Relaxed structures from a DFT study of these cases:
- a 2-atom Bi cluster on Mo(110)
- a single Bi adatom on Mo(110)
- a 3-atom Bi cluster on Mo(110)
- a 4-atom Bi cluster on Mo(110)
- a 5-atom Bi cluster on Mo(110)
- a 6-atom Bi cluster on Mo(110)

They can include metastable forms and reference structures, such as a clean host or a free molecule. Learned potentials proposed many of the starting structures, and made any amorphous part.

A slab (Bi3Mo96), relaxed in r2SCAN+rVV10 with the first 48 atoms held:
99
Lattice="10.8887 -7.6995 0 7.2591 10.266 0 0 0 25.2" pbc="T T F"
Mo 7.259 -5.133 2
Mo 9.981 -5.133 2
Mo 3.63 -2.566 2
Mo 6.352 -2.566 2
Mo 9.074 -2.566 2
Mo 11.796 -2.566 2
Mo 0 0 2
Mo 2.722 0 2
Mo 5.444 0 2
Mo 8.166 0 2
Mo 10.889 0 2
Mo 13.611 0 2
Mo 1.815 2.566 2
Mo 4.537 2.566 2
Mo 7.259 2.566 2
Mo 9.981 2.566 2
Mo 12.704 2.566 2
Mo 15.426 2.566 2
Mo 3.63 5.133 2
Mo 6.352 5.133 2
Mo 9.074 5.133 2
Mo 11.796 5.133 2
Mo 5.444 7.7 2
Mo 8.166 7.7 2
Mo 9.074 -6.416 4.223
Mo 5.444 -3.85 4.223
Mo 8.166 -3.85 4.223
Mo 10.889 -3.85 4.223
Mo 1.815 -1.283 4.223
Mo 4.537 -1.283 4.223
Mo 7.259 -1.283 4.223
Mo 9.981 -1.283 4.223
Mo 12.704 -1.283 4.223
Mo 0.907 1.283 4.223
Mo 3.63 1.283 4.223
Mo 6.352 1.283 4.223
Mo 9.074 1.283 4.223
Mo 11.796 1.283 4.223
Mo 14.518 1.283 4.223
Mo 2.722 3.85 4.223
Mo 5.444 3.85 4.223
Mo 8.166 3.85 4.223
Mo 10.889 3.85 4.223
Mo 13.611 3.85 4.223
Mo 4.537 6.416 4.223
Mo 7.259 6.416 4.223
Mo 9.981 6.416 4.223
Mo 6.352 8.983 4.223
Mo 9.074 -2.567 6.419
Mo 10.893 0.006 6.432
Mo 12.704 2.566 6.384
Mo 9.07 5.136 6.446
Mo 14.514 5.127 6.432
Mo 5.448 7.697 6.446
Mo 10.883 -7.69 6.455
Mo 9.977 -5.132 6.462
Mo 12.692 -5.125 6.456
Mo 3.64 -2.568 6.455
Mo 6.354 -2.57 6.462
Mo 11.794 -2.563 6.462
Mo 14.508 -2.565 6.455
Mo 2.725 0.004 6.461
Mo 5.456 -0.008 6.456
Mo 8.171 -0.001 6.462
Mo 13.615 -0.003 6.454
Mo 4.534 2.562 6.461
Mo 7.264 2.557 6.455
Mo 9.977 2.57 6.454
Mo 15.43 2.563 6.454
Mo 6.348 5.129 6.453
Mo 11.791 5.136 6.454
Mo 8.17 7.704 6.453
Mo 11.841 1.347 8.544
Mo 13.566 3.786 8.544
Mo 11.769 -6.4 8.59
Mo 8.16 -3.859 8.579
Mo 13.586 -3.83 8.59
Mo 4.562 -1.303 8.589
Mo 9.988 -1.274 8.58
Mo 3.63 1.283 8.582
Mo 6.379 1.266 8.589
Mo 14.529 1.276 8.591
Mo 5.446 3.852 8.584
Mo 8.159 3.856 8.583
Mo 10.878 3.857 8.592
Mo 4.545 6.412 8.583
Mo 7.259 6.416 8.587
Mo 9.973 6.421 8.583
Mo 6.358 8.977 8.583
Mo 9.073 8.98 8.584
Mo 10.898 -3.856 8.662
Mo 7.25 -1.277 8.662
Mo 12.723 -1.269 8.661
Mo 9.081 1.306 8.661
Mo 16.326 3.827 8.661
Mo 12.684 6.402 8.661
Bi 9.08 -2.571 10.947
Bi 10.992 0.151 10.888
Bi 14.409 4.986 10.888

A slab (Bi3Mo96), relaxed in r2SCAN+rVV10 with the first 48 atoms held:
99
Lattice="10.8887 -7.6995 0 7.2591 10.266 0 0 0 25.2" pbc="T T F"
Mo 7.259 -5.133 2
Mo 9.981 -5.133 2
Mo 3.63 -2.566 2
Mo 6.352 -2.566 2
Mo 9.074 -2.566 2
Mo 11.796 -2.566 2
Mo 0 0 2
Mo 2.722 0 2
Mo 5.444 0 2
Mo 8.166 0 2
Mo 10.889 0 2
Mo 13.611 0 2
Mo 1.815 2.566 2
Mo 4.537 2.566 2
Mo 7.259 2.566 2
Mo 9.981 2.566 2
Mo 12.704 2.566 2
Mo 15.426 2.566 2
Mo 3.63 5.133 2
Mo 6.352 5.133 2
Mo 9.074 5.133 2
Mo 11.796 5.133 2
Mo 5.444 7.7 2
Mo 8.166 7.7 2
Mo 9.074 -6.416 4.223
Mo 5.444 -3.85 4.223
Mo 8.166 -3.85 4.223
Mo 10.889 -3.85 4.223
Mo 1.815 -1.283 4.223
Mo 4.537 -1.283 4.223
Mo 7.259 -1.283 4.223
Mo 9.981 -1.283 4.223
Mo 12.704 -1.283 4.223
Mo 0.907 1.283 4.223
Mo 3.63 1.283 4.223
Mo 6.352 1.283 4.223
Mo 9.074 1.283 4.223
Mo 11.796 1.283 4.223
Mo 14.518 1.283 4.223
Mo 2.722 3.85 4.223
Mo 5.444 3.85 4.223
Mo 8.166 3.85 4.223
Mo 10.889 3.85 4.223
Mo 13.611 3.85 4.223
Mo 4.537 6.416 4.223
Mo 7.259 6.416 4.223
Mo 9.981 6.416 4.223
Mo 6.352 8.983 4.223
Mo 7.259 -5.133 6.448
Mo 9.98 -5.128 6.445
Mo 6.357 -2.567 6.445
Mo 2.709 -0.018 6.434
Mo 4.53 2.555 6.436
Mo 15.42 2.566 6.445
Mo 6.36 5.144 6.436
Mo 11.798 5.128 6.445
Mo 8.179 7.717 6.433
Mo 10.882 -7.695 6.456
Mo 12.701 -5.129 6.455
Mo 3.636 -2.571 6.456
Mo 9.076 -2.562 6.451
Mo 11.806 -2.569 6.454
Mo 5.448 -0.004 6.454
Mo 8.16 0.008 6.454
Mo 10.888 0 6.46
Mo 13.617 -0.008 6.454
Mo 16.329 0.002 6.455
Mo 7.252 2.572 6.474
Mo 9.971 2.57 6.454
Mo 12.7 2.563 6.451
Mo 3.638 5.127 6.473
Mo 9.078 5.131 6.454
Mo 9.064 -6.41 8.583
Mo 11.773 -6.404 8.583
Mo 5.454 -3.857 8.582
Mo 8.167 -3.849 8.58
Mo 10.891 -3.843 8.586
Mo 13.587 -3.845 8.646
Mo 1.815 -1.284 8.552
Mo 4.554 -1.301 8.58
Mo 7.265 -1.279 8.588
Mo 9.983 -1.28 8.583
Mo 12.729 -1.301 8.599
Mo 15.414 -1.262 8.646
Mo 3.594 1.239 8.568
Mo 6.368 1.261 8.647
Mo 9.051 1.299 8.602
Mo 11.793 1.281 8.583
Mo 14.513 1.279 8.586
Mo 17.222 1.301 8.583
Mo 5.447 3.848 8.617
Mo 8.193 3.842 8.647
Mo 10.886 3.843 8.587
Mo 13.611 3.85 8.58
Mo 10.003 6.406 8.581
Mo 7.29 6.464 8.568
Bi 4.388 2.338 10.922
Bi 6.516 5.351 10.921
Bi 5.215 4.012 13.148

A slab (Bi3Mo96), relaxed in RPBE with the first 48 atoms held:
99
Lattice="10.9981 -7.7769 0 7.3321 10.3691 0 0 0 25.4533" pbc="T T F"
Mo 7.332 -5.185 2.02
Mo 10.081 -5.185 2.02
Mo 3.667 -2.592 2.02
Mo 6.416 -2.592 2.02
Mo 9.165 -2.592 2.02
Mo 11.915 -2.592 2.02
Mo 0 0 2.02
Mo 2.749 0 2.02
Mo 5.499 0 2.02
Mo 8.248 0 2.02
Mo 10.998 0 2.02
Mo 13.748 0 2.02
Mo 1.833 2.592 2.02
Mo 4.583 2.592 2.02
Mo 7.332 2.592 2.02
Mo 10.081 2.592 2.02
Mo 12.832 2.592 2.02
Mo 15.581 2.592 2.02
Mo 3.667 5.185 2.02
Mo 6.416 5.185 2.02
Mo 9.165 5.185 2.02
Mo 11.915 5.185 2.02
Mo 5.499 7.777 2.02
Mo 8.248 7.777 2.02
Mo 9.165 -6.481 4.265
Mo 5.499 -3.889 4.265
Mo 8.248 -3.889 4.265
Mo 10.998 -3.889 4.265
Mo 1.833 -1.296 4.265
Mo 4.583 -1.296 4.265
Mo 7.332 -1.296 4.265
Mo 10.081 -1.296 4.265
Mo 12.832 -1.296 4.265
Mo 0.916 1.296 4.265
Mo 3.667 1.296 4.265
Mo 6.416 1.296 4.265
Mo 9.165 1.296 4.265
Mo 11.915 1.296 4.265
Mo 14.664 1.296 4.265
Mo 2.749 3.889 4.265
Mo 5.499 3.889 4.265
Mo 8.248 3.889 4.265
Mo 10.998 3.889 4.265
Mo 13.748 3.889 4.265
Mo 4.583 6.48 4.265
Mo 7.332 6.48 4.265
Mo 10.081 6.48 4.265
Mo 6.416 9.073 4.265
Mo 12.831 2.592 6.443
Mo 10.992 -7.766 6.521
Mo 10.074 -5.181 6.529
Mo 12.818 -5.175 6.522
Mo 3.678 -2.595 6.521
Mo 6.421 -2.598 6.529
Mo 9.165 -2.592 6.482
Mo 11.909 -2.586 6.529
Mo 14.652 -2.59 6.521
Mo 2.752 0.004 6.525
Mo 5.513 -0.01 6.523
Mo 8.256 -0.003 6.529
Mo 11.002 0.006 6.496
Mo 13.751 -0.002 6.519
Mo 4.58 2.588 6.525
Mo 7.339 2.581 6.521
Mo 10.079 2.595 6.519
Mo 15.584 2.59 6.519
Mo 6.412 5.18 6.518
Mo 9.162 5.187 6.512
Mo 11.911 5.186 6.519
Mo 14.66 5.179 6.496
Mo 5.502 7.775 6.512
Mo 8.252 7.782 6.518
Mo 11.955 1.354 8.626
Mo 13.707 3.83 8.626
Mo 11.884 -6.461 8.669
Mo 8.243 -3.896 8.672
Mo 11.008 -3.895 8.741
Mo 13.719 -3.866 8.669
Mo 4.611 -1.318 8.669
Mo 7.323 -1.29 8.742
Mo 10.087 -1.289 8.672
Mo 12.85 -1.284 8.739
Mo 3.666 1.296 8.656
Mo 6.446 1.276 8.669
Mo 9.171 1.318 8.739
Mo 14.671 1.292 8.669
Mo 5.5 3.89 8.658
Mo 8.244 3.891 8.662
Mo 10.991 3.893 8.669
Mo 16.492 3.867 8.738
Mo 4.586 6.477 8.662
Mo 7.332 6.481 8.663
Mo 10.078 6.484 8.662
Mo 12.812 6.468 8.739
Mo 6.42 9.071 8.662
Mo 9.164 9.071 8.658
Bi 11.111 0.162 11.017
Bi 14.549 5.022 11.017
Bi 9.171 -2.597 11.081

A slab (Bi3Mo96), relaxed in PBEsol with the first 48 atoms held:
99
Lattice="10.8412 -7.6659 0 7.2275 10.2212 0 0 0 25.0901" pbc="T T F"
Mo 7.227 -5.111 1.991
Mo 9.938 -5.111 1.991
Mo 3.614 -2.555 1.991
Mo 6.324 -2.555 1.991
Mo 9.034 -2.555 1.991
Mo 11.745 -2.555 1.991
Mo 0 0 1.991
Mo 2.71 0 1.991
Mo 5.42 0 1.991
Mo 8.13 0 1.991
Mo 10.841 0 1.991
Mo 13.552 0 1.991
Mo 1.807 2.555 1.991
Mo 4.517 2.555 1.991
Mo 7.227 2.555 1.991
Mo 9.937 2.555 1.991
Mo 12.649 2.555 1.991
Mo 15.359 2.555 1.991
Mo 3.614 5.111 1.991
Mo 6.324 5.111 1.991
Mo 9.035 5.111 1.991
Mo 11.745 5.111 1.991
Mo 5.42 7.666 1.991
Mo 8.13 7.666 1.991
Mo 9.034 -6.388 4.205
Mo 5.42 -3.833 4.205
Mo 8.13 -3.833 4.205
Mo 10.841 -3.833 4.205
Mo 1.807 -1.277 4.205
Mo 4.517 -1.277 4.205
Mo 7.227 -1.278 4.205
Mo 9.938 -1.278 4.205
Mo 12.649 -1.277 4.205
Mo 0.903 1.277 4.205
Mo 3.614 1.277 4.205
Mo 6.324 1.277 4.205
Mo 9.034 1.277 4.205
Mo 11.745 1.277 4.205
Mo 14.455 1.277 4.205
Mo 2.71 3.833 4.205
Mo 5.42 3.833 4.205
Mo 8.13 3.833 4.205
Mo 10.841 3.833 4.205
Mo 13.552 3.833 4.205
Mo 4.517 6.388 4.205
Mo 7.227 6.388 4.205
Mo 9.938 6.388 4.205
Mo 6.324 8.944 4.205
Mo 10.836 -7.657 6.424
Mo 9.933 -5.11 6.433
Mo 12.637 -5.103 6.426
Mo 3.624 -2.557 6.424
Mo 6.327 -2.56 6.433
Mo 9.034 -2.555 6.38
Mo 11.742 -2.551 6.433
Mo 14.445 -2.553 6.424
Mo 2.713 0.004 6.426
Mo 5.432 -0.008 6.426
Mo 8.136 -0.001 6.433
Mo 10.846 0.007 6.396
Mo 13.556 -0.003 6.424
Mo 7.233 2.546 6.424
Mo 4.515 2.552 6.426
Mo 9.934 2.559 6.424
Mo 12.648 2.555 6.352
Mo 15.363 2.552 6.424
Mo 6.321 5.106 6.42
Mo 9.031 5.113 6.416
Mo 11.74 5.113 6.424
Mo 14.45 5.104 6.397
Mo 5.423 7.664 6.415
Mo 8.134 7.67 6.42
Mo 11.718 -6.37 8.548
Mo 8.128 -3.837 8.527
Mo 13.526 -3.814 8.548
Mo 1.808 -1.276 8.535
Mo 4.543 -1.297 8.549
Mo 9.941 -1.273 8.526
Mo 3.614 1.277 8.533
Mo 6.351 1.26 8.548
Mo 11.786 1.336 8.494
Mo 5.419 3.832 8.535
Mo 8.127 3.836 8.541
Mo 13.51 3.774 8.494
Mo 4.521 6.385 8.541
Mo 7.227 6.388 8.538
Mo 9.934 6.391 8.541
Mo 6.328 8.941 8.541
Mo 10.854 -3.842 8.619
Mo 7.215 -1.269 8.619
Mo 12.669 -1.266 8.615
Mo 9.038 1.301 8.615
Mo 14.469 1.268 8.551
Mo 10.826 3.843 8.551
Mo 16.258 3.81 8.615
Mo 12.627 6.377 8.615
Bi 10.936 0.137 10.832
Bi 14.358 4.976 10.832
Bi 9.038 -2.558 10.897

A slab (Bi3Mo96), relaxed in RPBE with the first 48 atoms held:
99
Lattice="10.9981 -7.7769 0 7.3321 10.3691 0 0 0 25.4533" pbc="T T F"
Mo 7.332 -5.185 2.02
Mo 10.081 -5.185 2.02
Mo 3.667 -2.592 2.02
Mo 6.416 -2.592 2.02
Mo 9.165 -2.592 2.02
Mo 11.915 -2.592 2.02
Mo 0 0 2.02
Mo 2.749 0 2.02
Mo 5.499 0 2.02
Mo 8.248 0 2.02
Mo 10.998 0 2.02
Mo 13.748 0 2.02
Mo 1.833 2.592 2.02
Mo 4.583 2.592 2.02
Mo 7.332 2.592 2.02
Mo 10.081 2.592 2.02
Mo 12.832 2.592 2.02
Mo 15.581 2.592 2.02
Mo 3.667 5.185 2.02
Mo 6.416 5.185 2.02
Mo 9.165 5.185 2.02
Mo 11.915 5.185 2.02
Mo 5.499 7.777 2.02
Mo 8.248 7.777 2.02
Mo 9.165 -6.481 4.265
Mo 5.499 -3.889 4.265
Mo 8.248 -3.889 4.265
Mo 10.998 -3.889 4.265
Mo 1.833 -1.296 4.265
Mo 4.583 -1.296 4.265
Mo 7.332 -1.296 4.265
Mo 10.081 -1.296 4.265
Mo 12.832 -1.296 4.265
Mo 0.916 1.296 4.265
Mo 3.667 1.296 4.265
Mo 6.416 1.296 4.265
Mo 9.165 1.296 4.265
Mo 11.915 1.296 4.265
Mo 14.664 1.296 4.265
Mo 2.749 3.889 4.265
Mo 5.499 3.889 4.265
Mo 8.248 3.889 4.265
Mo 10.998 3.889 4.265
Mo 13.748 3.889 4.265
Mo 4.583 6.48 4.265
Mo 7.332 6.48 4.265
Mo 10.081 6.48 4.265
Mo 6.416 9.073 4.265
Mo 10.991 -7.772 6.522
Mo 7.332 -5.185 6.514
Mo 10.08 -5.179 6.511
Mo 12.829 -5.18 6.521
Mo 3.673 -2.597 6.521
Mo 6.421 -2.592 6.512
Mo 9.168 -2.587 6.517
Mo 11.927 -2.595 6.521
Mo 2.738 -0.017 6.501
Mo 5.503 -0.004 6.518
Mo 8.241 0.01 6.522
Mo 10.998 0 6.526
Mo 13.754 -0.01 6.521
Mo 16.492 0.001 6.521
Mo 4.577 2.582 6.499
Mo 7.323 2.599 6.541
Mo 10.069 2.596 6.522
Mo 12.828 2.587 6.517
Mo 15.575 2.592 6.511
Mo 3.677 5.177 6.541
Mo 6.423 5.193 6.499
Mo 9.17 5.182 6.518
Mo 11.917 5.179 6.512
Mo 8.261 7.793 6.501
Mo 1.834 -1.297 8.635
Mo 3.633 1.255 8.648
Mo 7.36 6.525 8.648
Mo 9.156 -6.474 8.663
Mo 11.892 -6.47 8.66
Mo 5.508 -3.895 8.662
Mo 8.248 -3.889 8.659
Mo 11.001 -3.884 8.666
Mo 13.726 -3.886 8.728
Mo 4.598 -1.312 8.657
Mo 7.336 -1.292 8.668
Mo 10.082 -1.295 8.66
Mo 12.859 -1.316 8.677
Mo 15.571 -1.276 8.728
Mo 6.431 1.276 8.726
Mo 9.141 1.313 8.681
Mo 11.914 1.296 8.66
Mo 14.661 1.292 8.666
Mo 17.396 1.314 8.66
Mo 5.502 3.886 8.705
Mo 8.273 3.881 8.726
Mo 10.995 3.883 8.668
Mo 13.748 3.889 8.659
Mo 10.102 6.471 8.657
Bi 4.433 2.353 11.06
Bi 6.59 5.406 11.06
Bi 5.243 4.069 13.341

A slab (Bi3Mo96), relaxed in PBEsol with the first 48 atoms held:
99
Lattice="10.8412 -7.6659 0 7.2275 10.2212 0 0 0 25.0901" pbc="T T F"
Mo 7.227 -5.111 1.991
Mo 9.938 -5.111 1.991
Mo 3.614 -2.555 1.991
Mo 6.324 -2.555 1.991
Mo 9.034 -2.555 1.991
Mo 11.745 -2.555 1.991
Mo 0 0 1.991
Mo 2.71 0 1.991
Mo 5.42 0 1.991
Mo 8.13 0 1.991
Mo 10.841 0 1.991
Mo 13.552 0 1.991
Mo 1.807 2.555 1.991
Mo 4.517 2.555 1.991
Mo 7.227 2.555 1.991
Mo 9.937 2.555 1.991
Mo 12.649 2.555 1.991
Mo 15.359 2.555 1.991
Mo 3.614 5.111 1.991
Mo 6.324 5.111 1.991
Mo 9.035 5.111 1.991
Mo 11.745 5.111 1.991
Mo 5.42 7.666 1.991
Mo 8.13 7.666 1.991
Mo 9.034 -6.388 4.205
Mo 5.42 -3.833 4.205
Mo 8.13 -3.833 4.205
Mo 10.841 -3.833 4.205
Mo 1.807 -1.277 4.205
Mo 4.517 -1.277 4.205
Mo 7.227 -1.278 4.205
Mo 9.938 -1.278 4.205
Mo 12.649 -1.277 4.205
Mo 0.903 1.277 4.205
Mo 3.614 1.277 4.205
Mo 6.324 1.277 4.205
Mo 9.034 1.277 4.205
Mo 11.745 1.277 4.205
Mo 14.455 1.277 4.205
Mo 2.71 3.833 4.205
Mo 5.42 3.833 4.205
Mo 8.13 3.833 4.205
Mo 10.841 3.833 4.205
Mo 13.552 3.833 4.205
Mo 4.517 6.388 4.205
Mo 7.227 6.388 4.205
Mo 9.938 6.388 4.205
Mo 6.324 8.944 4.205
Mo 10.834 -7.661 6.427
Mo 7.227 -5.111 6.418
Mo 9.937 -5.105 6.415
Mo 12.645 -5.106 6.425
Mo 3.621 -2.56 6.426
Mo 6.33 -2.555 6.416
Mo 11.758 -2.558 6.426
Mo 9.039 -2.549 6.421
Mo 2.7 -0.015 6.402
Mo 5.425 -0.004 6.421
Mo 8.124 0.011 6.427
Mo 10.841 0 6.427
Mo 13.558 -0.012 6.426
Mo 16.256 0.001 6.424
Mo 4.512 2.546 6.397
Mo 12.644 2.549 6.421
Mo 7.218 2.562 6.444
Mo 9.925 2.558 6.427
Mo 15.353 2.554 6.415
Mo 3.625 5.103 6.444
Mo 6.331 5.118 6.397
Mo 9.04 5.108 6.421
Mo 11.746 5.105 6.416
Mo 8.142 7.682 6.402
Mo 9.025 -6.382 8.541
Mo 11.72 -6.378 8.54
Mo 5.43 -3.839 8.541
Mo 8.13 -3.834 8.537
Mo 10.842 -3.832 8.544
Mo 1.807 -1.278 8.515
Mo 4.532 -1.296 8.537
Mo 7.229 -1.276 8.546
Mo 9.937 -1.278 8.537
Mo 3.578 1.233 8.516
Mo 11.745 1.278 8.536
Mo 14.455 1.276 8.544
Mo 17.148 1.298 8.54
Mo 10.839 3.831 8.546
Mo 13.552 3.834 8.537
Mo 7.257 6.437 8.516
Mo 9.96 6.38 8.537
Mo 13.53 -3.835 8.607
Mo 12.675 -1.296 8.553
Mo 15.353 -1.256 8.607
Mo 6.336 1.256 8.605
Mo 9.011 1.294 8.557
Mo 5.423 3.831 8.566
Mo 8.156 3.829 8.605
Bi 4.393 2.328 10.869
Bi 6.496 5.304 10.869
Bi 5.117 4.047 13.097

A slab (Bi4Mo96), relaxed in r2SCAN+rVV10 with the first 48 atoms held:
100
Lattice="10.8887 -7.6995 0 7.2591 10.266 0 0 0 25.2" pbc="T T F"
Mo 7.259 -5.133 2
Mo 9.981 -5.133 2
Mo 3.63 -2.566 2
Mo 6.352 -2.566 2
Mo 9.074 -2.566 2
Mo 11.796 -2.566 2
Mo 0 0 2
Mo 2.722 0 2
Mo 5.444 0 2
Mo 8.166 0 2
Mo 10.889 0 2
Mo 13.611 0 2
Mo 1.815 2.566 2
Mo 4.537 2.566 2
Mo 7.259 2.566 2
Mo 9.981 2.566 2
Mo 12.704 2.566 2
Mo 15.426 2.566 2
Mo 3.63 5.133 2
Mo 6.352 5.133 2
Mo 9.074 5.133 2
Mo 11.796 5.133 2
Mo 5.444 7.7 2
Mo 8.166 7.7 2
Mo 9.074 -6.416 4.223
Mo 5.444 -3.85 4.223
Mo 8.166 -3.85 4.223
Mo 10.889 -3.85 4.223
Mo 1.815 -1.283 4.223
Mo 4.537 -1.283 4.223
Mo 7.259 -1.283 4.223
Mo 9.981 -1.283 4.223
Mo 12.704 -1.283 4.223
Mo 0.907 1.283 4.223
Mo 3.63 1.283 4.223
Mo 6.352 1.283 4.223
Mo 9.074 1.283 4.223
Mo 11.796 1.283 4.223
Mo 14.518 1.283 4.223
Mo 2.722 3.85 4.223
Mo 5.444 3.85 4.223
Mo 8.166 3.85 4.223
Mo 10.889 3.85 4.223
Mo 13.611 3.85 4.223
Mo 4.537 6.416 4.223
Mo 7.259 6.416 4.223
Mo 9.981 6.416 4.223
Mo 6.352 8.983 4.223
Mo 9.993 -5.116 6.42
Mo 3.642 -2.559 6.441
Mo 6.367 -2.546 6.416
Mo 2.72 -0.005 6.449
Mo 10.873 -0.021 6.416
Mo 13.598 -0.008 6.441
Mo 7.247 2.55 6.419
Mo 3.631 5.137 6.449
Mo 10.886 -7.698 6.454
Mo 7.269 -5.123 6.452
Mo 9.077 -2.568 6.452
Mo 11.803 -2.568 6.452
Mo 5.437 0.002 6.452
Mo 8.164 0.002 6.453
Mo 16.329 0.001 6.465
Mo 1.819 2.566 6.452
Mo 4.532 2.567 6.452
Mo 9.971 2.556 6.451
Mo 12.709 2.583 6.468
Mo 15.414 2.563 6.466
Mo 6.354 5.132 6.454
Mo 9.085 5.136 6.466
Mo 11.79 5.117 6.468
Mo 8.171 7.698 6.465
Mo 9.1 -6.344 8.579
Mo 8.175 -3.85 8.589
Mo 10.892 -3.857 8.568
Mo 5.492 -3.803 8.566
Mo 1.808 -1.273 8.597
Mo 4.52 -1.278 8.58
Mo 7.251 -1.287 8.568
Mo 9.99 -1.28 8.568
Mo 12.721 -1.289 8.58
Mo 11.748 1.237 8.565
Mo 0.918 1.265 8.59
Mo 3.626 1.284 8.589
Mo 6.349 1.291 8.568
Mo 9.066 1.284 8.589
Mo 2.726 3.849 8.589
Mo 8.14 3.778 8.578
Mo 5.433 3.868 8.589
Mo 4.544 6.407 8.597
Mo 7.247 6.446 8.643
Mo 6.364 8.954 8.641
Mo 14.496 1.238 8.661
Mo 10.867 3.824 8.714
Mo 13.634 3.876 8.715
Mo 10.003 6.462 8.662
Bi 15.749 2.587 10.943
Bi 8.751 5.107 10.943
Bi 12.536 2.221 11.019
Bi 11.964 5.475 11.02

A slab (Bi4Mo96), relaxed in r2SCAN+rVV10 with the first 48 atoms held:
100
Lattice="10.8887 -7.6995 0 7.2591 10.266 0 0 0 25.2" pbc="T T F"
Mo 7.259 -5.133 2
Mo 9.981 -5.133 2
Mo 3.63 -2.566 2
Mo 6.352 -2.566 2
Mo 9.074 -2.566 2
Mo 11.796 -2.566 2
Mo 0 0 2
Mo 2.722 0 2
Mo 5.444 0 2
Mo 8.166 0 2
Mo 10.889 0 2
Mo 13.611 0 2
Mo 1.815 2.566 2
Mo 4.537 2.566 2
Mo 7.259 2.566 2
Mo 9.981 2.566 2
Mo 12.704 2.566 2
Mo 15.426 2.566 2
Mo 3.63 5.133 2
Mo 6.352 5.133 2
Mo 9.074 5.133 2
Mo 11.796 5.133 2
Mo 5.444 7.7 2
Mo 8.166 7.7 2
Mo 9.074 -6.416 4.223
Mo 5.444 -3.85 4.223
Mo 8.166 -3.85 4.223
Mo 10.889 -3.85 4.223
Mo 1.815 -1.283 4.223
Mo 4.537 -1.283 4.223
Mo 7.259 -1.283 4.223
Mo 9.981 -1.283 4.223
Mo 12.704 -1.283 4.223
Mo 0.907 1.283 4.223
Mo 3.63 1.283 4.223
Mo 6.352 1.283 4.223
Mo 9.074 1.283 4.223
Mo 11.796 1.283 4.223
Mo 14.518 1.283 4.223
Mo 2.722 3.85 4.223
Mo 5.444 3.85 4.223
Mo 8.166 3.85 4.223
Mo 10.889 3.85 4.223
Mo 13.611 3.85 4.223
Mo 4.537 6.416 4.223
Mo 7.259 6.416 4.223
Mo 9.981 6.416 4.223
Mo 6.352 8.983 4.223
Mo 6.33 -2.575 6.427
Mo 2.717 -0.009 6.426
Mo 13.607 -0.004 6.444
Mo 16.328 0 6.45
Mo 9.989 2.58 6.437
Mo 12.704 2.566 6.449
Mo 15.426 2.57 6.445
Mo 6.362 5.138 6.435
Mo 9.093 5.156 6.411
Mo 8.148 7.688 6.418
Mo 7.263 -5.133 6.455
Mo 9.994 -5.133 6.453
Mo 3.629 -2.567 6.451
Mo 9.072 -2.567 6.466
Mo 11.795 -2.572 6.455
Mo 5.432 -0.004 6.463
Mo 8.161 0.009 6.465
Mo 10.881 0.003 6.464
Mo 1.819 2.56 6.466
Mo 4.552 2.574 6.453
Mo 7.255 2.552 6.457
Mo 18.142 2.566 6.452
Mo 3.636 5.131 6.464
Mo 11.806 5.13 6.45
Mo 9.087 -6.411 8.58
Mo 8.18 -3.851 8.591
Mo 10.915 -3.862 8.603
Mo 5.45 -3.847 8.571
Mo 13.601 -3.811 8.639
Mo 7.182 -1.317 8.59
Mo 10.009 -1.283 8.641
Mo 12.692 -1.278 8.59
Mo 15.425 -1.278 8.599
Mo 3.643 1.271 8.611
Mo 11.798 1.283 8.594
Mo 14.512 1.288 8.576
Mo 17.227 1.295 8.594
Mo 10.912 3.831 8.579
Mo 13.616 3.839 8.588
Mo 5.482 3.906 8.633
Mo 8.209 3.904 8.557
Mo 7.242 6.429 8.558
Mo 9.981 6.411 8.563
Mo 9.026 8.932 8.553
Mo 11.777 -6.422 8.658
Mo 4.519 -1.303 8.653
Mo 6.337 1.259 8.716
Mo 9.112 1.318 8.655
Bi 8.252 -0.281 10.944
Bi 2.645 -0.204 10.909
Bi 4.279 2.738 10.981
Bi 7.518 2.88 11.016
